Relaxed structures from a DFT study of an O vacancy near the interface of Al2O3 on Si(001)

They can include metastable forms and reference structures, such as a clean host or a free molecule. Learned potentials proposed many of the starting structures, and made any amorphous part.

A periodic cell (Al54H4O92Si104, charge +1, net moment 1 μB), relaxed in r2SCAN:
254
Lattice="10.8885 0 0 0 10.8885 0 0.0498 0.3116 31.9149" pbc="T T T"
O 1.429 4.242 0.033
O 4.023 7.097 0.11
Si 0.212 5.287 0.515
Si 5.095 5.927 0.535
Si 5.996 10.414 0.497
Si 8.355 2.571 0.552
Si 7.73 8.755 0.633
Si 10.677 0.432 0.68
Si 2.548 3.188 0.671
Si 3.028 8.253 0.72
Si 6.85 1.331 1.836
Si 1.363 6.956 1.791
Si 6.795 6.974 1.836
Si 1.423 1.548 1.939
Si 9.549 4.162 1.871
Si 9.479 9.691 1.879
Si 4.087 4.339 1.966
Si 4.302 9.675 2.002
Si 5.5 2.842 3.133
Si 2.831 0.16 3.22
Si 8.194 5.591 3.153
Si 0.024 8.314 3.16
Si 8.194 0.135 3.338
Si 10.888 2.853 3.307
Si 2.692 5.659 3.294
Si 5.536 8.268 3.37
Si 6.84 4.22 4.524
Si 9.546 6.962 4.544
Si 1.406 9.678 4.53
Si 4.143 1.546 4.578
Si 1.37 4.251 4.623
Si 9.555 1.502 4.663
Si 4.091 6.96 4.654
Si 6.872 9.647 4.694
Si 0.062 0.13 5.947
Si 2.761 2.884 5.949
Si 5.48 5.565 5.933
Si 5.481 0.17 5.967
Si 8.181 2.896 5.956
Si 0.011 5.62 5.954
Si 2.738 8.345 5.961
Si 8.239 8.29 6
Si 1.402 1.509 7.304
Si 6.837 1.532 7.327
Si 4.12 4.236 7.303
Si 9.545 4.253 7.307
Si 6.834 6.933 7.309
Si 1.387 6.976 7.313
Si 4.106 9.698 7.31
Si 9.599 9.676 7.321
Si 2.754 0.155 8.681
Si 8.226 0.161 8.666
Si 0.022 2.875 8.659
Si 5.468 2.895 8.681
Si 2.766 5.605 8.662
Si 8.199 5.598 8.686
Si 0.051 8.333 8.695
Si 5.475 8.324 8.66
Si 4.107 1.526 10.012
Si 1.383 4.246 9.999
Si 6.841 4.245 10.036
Si 4.125 6.962 10.031
Si 9.557 6.983 10.02
Si 6.856 9.687 10.007
Si 9.561 1.522 10.053
Si 1.402 9.689 10.054
Si 5.513 0.197 11.347
Si 0.039 0.155 11.428
Si 2.719 2.865 11.364
Si 8.173 2.88 11.417
Si 0.032 5.622 11.362
Si 5.528 5.639 11.408
Si 2.756 8.307 11.405
Si 8.206 8.332 11.402
Si 4.14 4.212 12.633
Si 4.171 9.705 12.646
Si 9.528 4.304 12.702
Si 1.375 1.537 12.786
Si 6.824 1.517 12.801
Si 1.368 6.951 12.764
Si 6.895 6.989 12.817
Si 9.551 9.68 12.777
Si 2.811 5.538 13.994
Si 2.833 11.01 14.033
Si 5.408 2.914 14.114
Si 10.811 2.946 14.079
Si 5.532 8.452 14.084
Si 8.205 0.15 14.17
Si 8.264 5.609 14.218
Si 10.868 8.287 14.168
Si 4.143 6.999 15.23
Si 1.444 4.193 15.348
Si 1.419 9.701 15.355
Si 4.107 1.483 15.489
Si 9.443 1.641 15.524
Si 6.783 4.261 15.486
Si 6.845 9.743 15.608
Si 9.59 6.95 15.701
Si 0.434 0.616 16.444
Si 2.167 2.281 16.556
Si 2.676 8.163 16.608
Si 5.654 5.956 16.66
Si 5.902 0.694 16.823
Si 7.575 2.503 16.846
Si 0.541 5.802 16.779
Si 7.947 8.151 17.027
O 1.581 7.034 17.146
O 6.782 6.997 17.298
H 4.884 5.402 17.792
O 3.613 8.744 17.764
H 0.189 0.298 17.878
O 2.223 2.386 18.212
O 0.503 5.027 18.224
O 8.457 8.789 18.411
O 5.729 0.568 18.481
O 7.6 2.748 18.499
Al 1.157 3.623 19.298
Al 1.804 0.895 19.367
Al 7.229 1.096 19.423
O 1.672 10.062 19.398
O 8.914 0.569 19.491
Al 3.655 8.54 19.479
O 2.58 4.691 19.64
O 0.471 2.035 19.78
O 7.883 5.572 19.78
Al 1.219 6.072 19.768
O 5.322 7.673 19.784
O 5.526 4.653 19.878
O 2.264 7.545 20.011
Al 8.659 9.663 19.953
Al 6.259 6.233 20.08
O 10.698 7.195 20.063
Al 7.261 3.748 20.188
Al 4.853 0.621 20.434
O 3.168 1.272 20.427
Al 0.876 8.792 20.387
O 6.201 2.071 20.494
O 4.427 9.783 20.48
O 6.987 10.364 20.479
Al 9.883 1.569 20.609
O 0.326 4.668 20.592
Al 9.089 6.625 20.611
Al 3.97 4.442 20.655
O 10.2 9.636 20.815
O 8.8 2.936 20.948
Al 5.982 8.939 20.935
O 8.068 8.123 21.037
O 4.207 3.164 21.838
O 6.186 6.491 21.846
O 3.446 5.566 22.014
O 10.554 0.917 22.108
Al 3.045 1.827 22.134
O 6.906 3.996 22.078
O 9.075 5.698 22.148
O 1.393 9.172 22.133
Al 10.512 4.642 22.174
O 5.039 0.792 22.263
Al 5.819 2.501 22.359
O 1.694 3.09 22.377
Al 10.67 10.005 22.562
O 6.194 9.159 22.729
Al 8.378 3.088 22.836
Al 4.716 6.482 22.792
Al 8.216 8.412 22.867
O 7.381 1.653 22.991
Al 2.271 4.638 22.991
Al 6.687 10.92 23.036
Al 7.234 5.546 23.114
O 0.812 5.648 23.08
O 10.005 8.246 23.147
O 10.13 3.241 23.195
O 4.007 7.986 23.238
O 2.14 0.838 23.266
Al 0.552 1.947 23.344
O 8.366 10.168 23.325
Al 2.438 8.749 23.439
O 5.509 5.558 24.047
Al 0.051 7.011 23.996
O 7.672 7.131 23.957
O 5.343 2.73 24.156
O 8.045 4.321 24.246
Al 4.965 9.179 24.318
O 10.85 10.617 24.312
O 3.02 4.155 24.489
O 1.49 7.83 24.621
O 5.777 10.783 24.634
O 3.192 9.754 24.735
Al 4.771 4.223 24.817
Al 9.203 10.399 24.895
Al 1.994 0.389 25.028
Al 5.008 1.353 25.181
O 0.976 2.099 25.172
O 10.269 6.128 25.362
Al 8.878 5.037 25.587
Al 7.396 7.646 25.648
O 5.701 8.239 25.648
O 3.341 1.521 25.652
Al 2.286 3.114 25.842
O 8.588 8.974 25.756
O 8.57 0.549 26.214
Al 2.001 8.429 26.25
O 7.709 6.054 26.436
O 1.422 10.201 26.479
O 4.508 4.331 26.573
O 1.841 4.868 26.614
O 5.805 1.928 26.656
O 9.867 4.191 26.807
O 3.462 7.412 26.788
Al 0.272 5.722 26.94
Al 3.387 5.682 27.113
Al 7.337 1.312 27.183
O 0.794 7.495 27.215
Al 5.187 8.08 27.432
Al 8.222 9.702 27.401
O 2.718 2.833 27.732
O 7.219 8.246 27.694
Al 4.706 2.836 27.754
Al 0.388 10.818 27.782
Al 9.649 2.943 27.982
O 9.924 9.683 28.021
O 7.938 2.617 28.157
Al 7.593 6.545 28.168
O 7.05 10.843 28.246
O 10.607 1.495 28.328
O 5.633 6.498 28.271
O 4.667 9.403 28.378
O 9.418 6.851 28.527
Al 10.634 8.089 28.525
O 0.488 5.198 28.704
O 4.397 1.323 28.839
Al 1.883 4.161 28.844
O 3.301 5.237 28.887
Al 2.67 1.501 28.97
O 5.59 3.739 29.016
O 1.771 10.898 28.965
Al 5.436 10.724 29.132
O 7.94 5.189 29.292
Al 4.992 5.368 29.444
Al 7.284 3.596 29.533
Al 9.784 5.375 29.62
O 9.863 3.477 29.677
O 1.615 2.671 29.894
O 0.557 8.524 29.936
Al 10.825 2.052 30.175
Al 1.373 9.907 30.402
O 5.698 10.883 30.849
O 0.355 0.403 31.033
O 5.535 5.561 31.05
O 7.519 3.139 31.164
O 10.248 5.991 31.171
H 8.198 8.689 31.164
H 3.416 2.882 31.508
O 2.607 9.631 31.526
O 9.774 1.982 31.895

A periodic cell (Al54H4O92Si104), relaxed in r2SCAN:
254
Lattice="10.8885 0 0 0 10.8885 0 0.0498 0.3116 31.9149" pbc="T T T"
O 4.029 7.099 0.097
Si 0.225 5.297 0.506
Si 5.101 5.932 0.54
Si 5.994 10.433 0.505
Si 8.361 2.575 0.563
Si 7.723 8.771 0.637
Si 10.678 0.428 0.696
Si 2.553 3.202 0.675
Si 3.037 8.256 0.713
Si 6.849 1.344 1.846
Si 1.365 6.968 1.788
Si 6.794 6.986 1.841
Si 1.423 1.559 1.939
Si 9.557 4.174 1.865
Si 9.472 9.698 1.891
Si 4.086 4.353 1.973
Si 4.298 9.686 2
Si 5.496 2.854 3.14
Si 2.828 0.17 3.222
Si 8.195 5.601 3.152
Si 0.022 8.32 3.163
Si 8.189 0.146 3.349
Si 10.886 2.865 3.309
Si 2.689 5.673 3.297
Si 5.53 8.281 3.372
Si 6.837 4.235 4.527
Si 1.399 9.691 4.534
Si 4.137 1.558 4.584
Si 1.365 4.264 4.629
Si 9.542 6.972 4.551
Si 9.549 1.518 4.671
Si 4.085 6.975 4.66
Si 6.862 9.659 4.704
Si 0.055 0.143 5.949
Si 2.753 2.896 5.949
Si 5.473 5.58 5.933
Si 5.471 0.185 5.972
Si 8.171 2.911 5.96
Si 10.892 5.632 5.956
Si 8.231 8.302 6.002
Si 2.729 8.359 5.963
Si 1.394 1.524 7.311
Si 6.826 1.549 7.337
Si 4.112 4.25 7.307
Si 9.533 4.269 7.315
Si 6.824 6.946 7.317
Si 1.376 6.991 7.321
Si 4.091 9.714 7.316
Si 9.589 9.69 7.327
Si 2.74 0.169 8.684
Si 8.215 0.175 8.664
Si 5.454 2.913 8.684
Si 10.896 2.889 8.653
Si 2.755 5.619 8.656
Si 8.187 5.614 8.689
Si 0.037 8.348 8.698
Si 5.461 8.342 8.654
Si 4.093 1.539 10.02
Si 1.366 4.263 9.995
Si 6.826 4.264 10.046
Si 4.109 6.982 10.028
Si 9.541 7.002 10.033
Si 6.843 9.702 10.007
Si 9.549 1.538 10.057
Si 1.381 9.709 10.065
Si 5.506 0.211 11.342
Si 2.692 2.878 11.348
Si 10.899 0.172 11.436
Si 8.16 2.892 11.411
Si 10.905 5.635 11.358
Si 5.516 5.673 11.397
Si 2.738 8.325 11.394
Si 8.185 8.354 11.403
Si 4.114 4.24 12.598
Si 4.162 9.714 12.64
Si 9.51 4.317 12.706
Si 6.819 1.527 12.806
Si 1.35 1.557 12.791
Si 1.341 6.978 12.761
Si 6.874 7.025 12.833
Si 9.508 9.708 12.803
Si 2.826 0.143 14.001
Si 5.394 2.947 14.048
Si 2.795 5.564 13.952
Si 10.771 2.949 14.087
Si 5.519 8.491 14.102
Si 8.166 0.169 14.225
Si 8.238 5.627 14.205
Si 10.83 8.308 14.164
Si 4.131 7.002 15.212
Si 1.416 4.237 15.307
Si 1.416 9.712 15.326
Si 4.132 1.508 15.425
Si 6.767 4.248 15.449
Si 9.403 1.668 15.592
Si 9.541 6.978 15.718
Si 6.775 9.795 15.697
Si 0.474 0.663 16.397
Si 2.203 2.334 16.455
Si 5.634 5.933 16.628
Si 2.659 8.159 16.561
Si 0.51 5.831 16.741
Si 5.8 0.754 16.95
Si 7.527 2.555 16.932
Si 7.873 8.16 17.058
O 1.551 7.056 17.157
O 6.73 6.975 17.359
H 4.824 5.355 17.72
O 3.595 8.756 17.713
H 0.379 0.333 17.867
O 2.278 2.435 18.124
O 0.494 5.042 18.197
O 5.2 0.563 18.447
O 7.696 3.171 18.419
O 8.378 8.782 18.474
Al 1.864 0.904 19.215
Al 1.211 3.639 19.193
Al 3.43 8.803 19.422
O 1.809 10.022 19.425
O 2.59 4.74 19.578
O 8.907 0.521 19.718
O 0.532 2.044 19.656
Al 1.227 6.077 19.695
O 5.511 4.778 19.848
O 7.871 5.639 19.79
O 5.298 7.791 19.84
Al 7.169 3.861 19.968
O 2.251 7.561 19.997
Al 8.667 9.609 20.004
Al 6.263 6.369 20.058
O 10.709 7.173 20.062
Al 4.802 0.753 20.172
O 3.115 1.376 20.364
O 6.137 2.173 20.384
Al 0.89 8.746 20.404
O 4.326 9.92 20.478
Al 7.59 1.234 20.646
Al 10.073 1.546 20.566
Al 3.961 4.531 20.606
O 0.355 4.633 20.566
Al 9.118 6.599 20.61
O 10.26 9.607 20.825
O 6.968 10.411 20.813
O 8.74 2.733 20.891
Al 5.767 9.049 20.983
O 8.166 8.107 21.084
O 4.157 3.259 21.822
O 6.211 6.49 21.85
O 6.936 3.991 22.024
O 3.449 5.619 21.984
O 10.69 0.898 22.06
Al 3.096 1.782 22.102
O 9.13 5.641 22.14
O 1.451 9.159 22.148
O 4.943 0.904 22.187
Al 10.608 4.625 22.174
Al 5.747 2.576 22.278
O 1.7 3.068 22.395
O 7.393 1.547 22.621
Al 10.761 10.006 22.556
Al 8.381 3.106 22.767
Al 4.74 6.482 22.788
O 5.964 9.142 22.759
Al 8.335 8.355 22.865
Al 6.579 10.836 22.941
Al 2.352 4.602 22.959
O 10.127 3.189 23.12
Al 7.248 5.535 23.079
O 0.876 5.617 23.112
O 10.083 8.241 23.176
O 2.185 0.826 23.293
O 8.254 10.095 23.34
Al 0.597 1.919 23.358
O 3.961 7.886 23.382
Al 2.451 8.733 23.483
O 7.707 7.114 23.942
O 5.553 5.542 24.03
Al 0.101 6.98 24.016
O 5.473 2.738 24.123
O 8.062 4.279 24.221
Al 4.953 9.159 24.348
O 10.768 10.667 24.274
O 3.096 4.122 24.459
O 5.776 10.807 24.593
O 1.485 7.85 24.664
Al 4.831 4.213 24.816
O 3.215 9.763 24.765
Al 9.148 10.382 24.87
Al 2.093 0.426 25.059
Al 5.066 1.382 25.164
O 1.03 2.106 25.182
O 10.273 6.111 25.361
Al 8.886 5.013 25.573
Al 7.411 7.628 25.631
O 3.41 1.568 25.668
O 5.731 8.246 25.671
Al 2.317 3.161 25.841
O 8.596 8.954 25.766
O 8.544 0.544 26.189
Al 2.018 8.437 26.278
O 7.712 6.034 26.417
O 1.861 4.908 26.53
O 1.431 10.225 26.461
O 5.841 1.952 26.649
O 4.516 4.323 26.568
O 9.873 4.17 26.795
O 3.481 7.418 26.806
Al 0.29 5.715 26.937
Al 3.389 5.682 27.112
Al 7.352 1.308 27.199
O 0.812 7.494 27.228
Al 8.223 9.685 27.406
Al 5.209 8.069 27.45
Al 4.708 2.83 27.747
O 2.705 2.858 27.75
O 7.238 8.228 27.723
Al 0.389 10.817 27.774
Al 9.667 2.94 27.992
O 9.929 9.677 28.009
O 7.956 2.606 28.175
Al 7.609 6.522 28.158
O 7.054 10.833 28.246
O 10.608 1.484 28.334
O 5.645 6.477 28.263
O 4.682 9.394 28.387
O 9.448 6.815 28.489
Al 10.635 8.083 28.524
O 0.519 5.166 28.685
O 4.394 1.311 28.807
Al 1.904 4.144 28.94
O 3.308 5.235 28.89
Al 2.666 1.489 28.965
O 5.593 3.729 29.014
O 1.771 10.884 28.956
Al 5.441 10.72 29.143
O 7.957 5.176 29.284
Al 7.286 3.589 29.541
Al 5.002 5.362 29.451
Al 9.805 5.36 29.614
O 9.889 3.475 29.68
O 1.622 2.635 29.922
O 0.546 8.522 29.937
Al 10.819 2.034 30.201
Al 1.368 9.901 30.407
O 5.7 10.913 30.849
O 0.351 0.388 31.04
O 5.545 5.562 31.05
O 10.273 6 31.147
O 7.533 3.138 31.164
H 8.19 8.712 31.164
H 3.43 2.904 31.51
O 2.627 9.621 31.496
O 9.778 1.978 31.889
O 1.491 4.563 31.911

A periodic cell (Al54H4O92Si104), relaxed in HSE06:
254
Lattice="10.8885 0 0 0 10.8885 0 0.0498 0.3116 31.9149" pbc="T T T"
O 1.405 4.228 0.078
O 4.009 7.096 0.131
Si 0.2 5.287 0.538
Si 5.087 5.932 0.545
Si 5.989 10.417 0.517
Si 8.356 2.578 0.562
Si 10.676 0.454 0.691
Si 2.529 3.187 0.712
Si 3.013 8.247 0.741
Si 7.721 8.765 0.67
Si 6.849 1.336 1.846
Si 1.353 6.954 1.816
Si 9.535 4.168 1.892
Si 6.78 6.98 1.859
Si 9.478 9.708 1.896
Si 1.408 1.553 1.979
Si 4.086 4.342 1.98
Si 4.289 9.678 2.013
Si 5.499 2.846 3.148
Si 2.825 0.161 3.242
Si 8.181 5.598 3.173
Si 0.018 8.322 3.177
Si 10.874 2.864 3.332
Si 2.691 5.661 3.31
Si 8.191 0.146 3.353
Si 5.524 8.277 3.385
Si 6.834 4.224 4.544
Si 4.141 1.551 4.595
Si 1.367 4.256 4.643
Si 9.54 6.969 4.561
Si 1.401 9.681 4.552
Si 9.546 1.51 4.688
Si 4.085 6.965 4.673
Si 6.868 9.655 4.707
Si 5.475 5.572 5.944
Si 0.058 0.137 5.959
Si 5.48 0.177 5.978
Si 2.758 2.889 5.96
Si 8.174 2.903 5.974
Si 0.008 5.629 5.964
Si 2.734 8.349 5.976
Si 8.234 8.298 6.009
Si 1.402 1.514 7.319
Si 6.833 1.537 7.346
Si 4.118 4.241 7.317
Si 9.546 4.259 7.321
Si 6.833 6.937 7.323
Si 1.385 6.98 7.331
Si 4.105 9.703 7.322
Si 9.596 9.682 7.334
Si 2.755 0.159 8.685
Si 8.226 0.166 8.672
Si 0.021 2.881 8.663
Si 5.465 2.902 8.688
Si 2.766 5.61 8.667
Si 8.2 5.605 8.69
Si 0.049 8.341 8.7
Si 5.474 8.33 8.663
Si 4.106 1.53 10.022
Si 1.386 4.25 10.007
Si 6.842 4.251 10.044
Si 4.127 6.967 10.039
Si 9.559 6.989 10.028
Si 6.857 9.69 10.014
Si 9.564 1.527 10.062
Si 1.404 9.695 10.062
Si 5.516 0.202 11.342
Si 0.044 0.163 11.427
Si 2.719 2.868 11.361
Si 8.174 2.885 11.411
Si 0.038 5.631 11.355
Si 5.534 5.648 11.403
Si 2.757 8.312 11.399
Si 8.206 8.335 11.397
Si 4.144 4.219 12.627
Si 4.176 9.709 12.645
Si 9.534 4.31 12.696
Si 1.38 1.543 12.795
Si 6.829 1.519 12.801
Si 1.374 6.955 12.765
Si 6.898 6.998 12.823
Si 9.555 9.682 12.774
Si 2.821 5.543 13.976
Si 2.842 11.017 14.023
Si 5.416 2.919 14.096
Si 10.813 2.954 14.065
Si 5.535 8.459 14.074
Si 8.21 0.153 14.158
Si 8.274 5.615 14.201
Si 10.871 8.293 14.153
Si 4.146 7.004 15.229
Si 1.444 4.208 15.334
Si 1.43 9.702 15.341
Si 4.116 1.494 15.48
Si 9.448 1.644 15.511
Si 6.793 4.265 15.47
Si 6.852 9.749 15.604
Si 9.595 6.959 15.695
Si 0.456 0.633 16.408
Si 2.173 2.298 16.524
Si 5.674 5.96 16.637
Si 2.674 8.162 16.589
Si 5.912 0.703 16.807
Si 7.582 2.503 16.825
Si 0.542 5.813 16.759
Si 7.953 8.158 17.01
O 1.578 7.041 17.144
O 6.795 7 17.292
H 4.915 5.401 17.775
O 3.597 8.745 17.757
H 0.235 0.327 17.852
O 2.205 2.396 18.188
O 0.508 5.041 18.215
O 8.454 8.793 18.405
O 5.737 0.583 18.477
O 7.611 2.751 18.487
Al 1.797 0.904 19.337
Al 1.164 3.629 19.272
Al 7.238 1.113 19.403
O 1.662 10.072 19.412
O 8.914 0.568 19.495
Al 3.637 8.55 19.463
O 2.582 4.696 19.634
Al 1.213 6.076 19.738
O 0.473 2.046 19.773
O 7.88 5.572 19.781
O 5.307 7.675 19.802
O 5.527 4.661 19.877
Al 8.655 9.661 19.943
O 2.254 7.551 20.007
Al 6.26 6.24 20.074
O 10.695 7.194 20.059
Al 7.263 3.752 20.171
Al 4.858 0.636 20.385
O 3.17 1.283 20.395
Al 0.87 8.792 20.381
O 4.424 9.8 20.446
O 6.208 2.083 20.48
O 6.989 10.37 20.486
Al 9.888 1.572 20.598
Al 3.97 4.445 20.645
O 0.334 4.67 20.58
Al 9.09 6.624 20.602
O 10.191 9.628 20.817
O 8.802 2.938 20.939
Al 5.963 8.957 20.918
O 8.069 8.117 21.031
O 4.205 3.165 21.826
O 6.192 6.482 21.843
O 3.451 5.561 22.015
O 10.557 0.914 22.095
Al 3.058 1.811 22.11
O 6.911 3.994 22.07
O 9.084 5.698 22.14
O 1.385 9.163 22.135
O 5.029 0.801 22.228
Al 10.516 4.635 22.155
Al 5.821 2.502 22.335
O 1.705 3.077 22.377
Al 10.67 10.005 22.554
O 6.168 9.16 22.71
Al 8.379 3.085 22.814
Al 4.723 6.481 22.782
Al 8.223 8.404 22.85
O 7.375 1.651 22.974
Al 2.275 4.628 22.978
Al 6.675 10.917 22.996
Al 7.241 5.543 23.1
O 0.814 5.635 23.075
O 2.145 0.825 23.248
O 10.134 3.232 23.176
O 4.002 7.977 23.239
O 10.005 8.245 23.154
Al 0.56 1.937 23.327
O 8.348 10.158 23.311
Al 2.434 8.74 23.433
O 7.669 7.132 23.944
O 5.512 5.558 24.039
Al 0.054 7.002 23.983
O 5.345 2.734 24.14
O 8.058 4.323 24.234
Al 4.965 9.177 24.3
O 10.83 10.626 24.3
O 3.017 4.168 24.492
O 1.491 7.822 24.613
O 5.764 10.785 24.6
O 3.184 9.74 24.731
Al 4.772 4.223 24.801
Al 9.187 10.392 24.876
Al 2.003 0.389 25.013
Al 5.021 1.358 25.162
O 0.995 2.092 25.157
O 10.286 6.118 25.356
O 3.354 1.516 25.623
Al 8.887 5.039 25.575
Al 7.395 7.647 25.634
O 5.703 8.249 25.64
O 8.585 8.97 25.74
Al 2.309 3.097 25.826
O 8.545 0.528 26.206
Al 2.008 8.433 26.235
O 7.724 6.061 26.422
O 1.429 10.207 26.473
O 5.811 1.925 26.646
O 4.523 4.333 26.558
O 1.852 4.848 26.652
O 9.869 4.19 26.799
O 3.468 7.414 26.781
Al 0.275 5.727 26.939
Al 3.413 5.684 27.106
Al 7.337 1.309 27.189
O 0.8 7.498 27.203
Al 5.201 8.086 27.428
Al 8.223 9.711 27.378
O 2.754 2.819 27.705
O 7.225 8.248 27.678
Al 4.723 2.84 27.75
Al 0.399 10.822 27.783
Al 9.654 2.949 27.984
O 9.926 9.692 27.988
O 7.944 2.616 28.154
Al 7.606 6.55 28.154
O 10.611 1.5 28.323
O 5.643 6.501 28.259
O 7.056 10.842 28.25
O 4.689 9.403 28.382
O 9.425 6.861 28.523
Al 10.634 8.103 28.502
O 0.488 5.207 28.695
O 4.414 1.328 28.846
Al 1.892 4.171 28.77
O 3.319 5.233 28.869
Al 2.686 1.515 28.965
O 5.609 3.747 29.008
O 1.781 10.918 28.967
Al 5.448 10.722 29.148
O 7.954 5.196 29.278
Al 5.005 5.373 29.441
Al 7.303 3.603 29.535
Al 9.797 5.385 29.622
O 9.868 3.484 29.671
O 1.625 2.699 29.849
O 0.548 8.572 29.902
Al 10.845 2.072 30.173
Al 1.375 9.93 30.408
O 5.705 10.878 30.862
O 0.377 0.437 31.044
O 5.524 5.583 31.049
O 7.533 3.157 31.166
O 10.261 5.988 31.174
H 8.19 8.699 31.203
H 3.366 2.865 31.536
O 2.586 9.613 31.538
O 9.78 2 31.897
